Relaxed structures: R-3m Bi2Se3(0001) on P-3m1 MgI2(0001)

1 cell of Bi2Se3(0001) on 1 of MgI2(0001), with [11-20] along [11-20]; the film is strained by +0.2% and +0.2% in the plane and +0.0% along its normal. The learned potential PET-MAD placed the film on the substrate, for up to three pairs of terminations. DFT then relaxed up to 6 Å on each side of the interface, with the rest of the substrate held and the rest of the film rigid, and the same atoms of each slab alone.

The interface (6 Bi, 6 I, 3 Mg and 9 Se atoms), relaxed in r2SCAN+rVV10:
24
Lattice="4.1553 0 0 -2.0777 3.5986 0 0 0 60.48" pbc="T T F"
I 2.075 1.196 6.99
Mg 2.073 3.593 8.644
I -0.005 2.395 10.305
I 2.078 1.2 13.825
Mg 0 0 15.491
I 0 2.399 17.156
I 2.052 1.202 20.664
Mg 4.127 0.007 22.333
I -0.029 2.404 23.98
Se 2.034 1.186 27.124
Bi 2.031 3.585 28.666
Se -0.044 2.385 30.596
Bi 2.032 1.188 32.51
Se 2.032 3.587 34.065
Se -0.045 2.388 36.818
Bi 2.032 1.188 38.373
Se 2.032 3.587 40.308
Bi -0.045 2.388 42.242
Se 2.032 1.188 43.798
Se 2.032 3.587 46.55
Bi -0.045 2.388 48.106
Se 2.037 1.192 50.021
Bi 2.039 3.593 51.955
Se -0.037 2.394 53.49

The strained slab of R-3m Bi2Se3(0001) alone (6 Bi and 9 Se atoms), relaxed in r2SCAN+rVV10:
15
Lattice="4.1553 0 0 -2.0777 3.5986 0 0 0 40.32" pbc="T T F"
Se 2.033 1.19 6.977
Bi 2.032 3.589 8.512
Se -0.043 2.388 10.449
Bi 2.032 1.188 12.363
Se 2.032 3.587 13.918
Se -0.045 2.388 16.671
Bi 2.032 1.188 18.227
Se 2.032 3.587 20.161
Bi -0.045 2.388 22.096
Se 2.032 1.188 23.651
Se 2.032 3.587 26.404
Bi -0.045 2.388 27.959
Se 2.037 1.192 29.875
Bi 2.039 3.593 31.808
Se -0.037 2.394 33.343
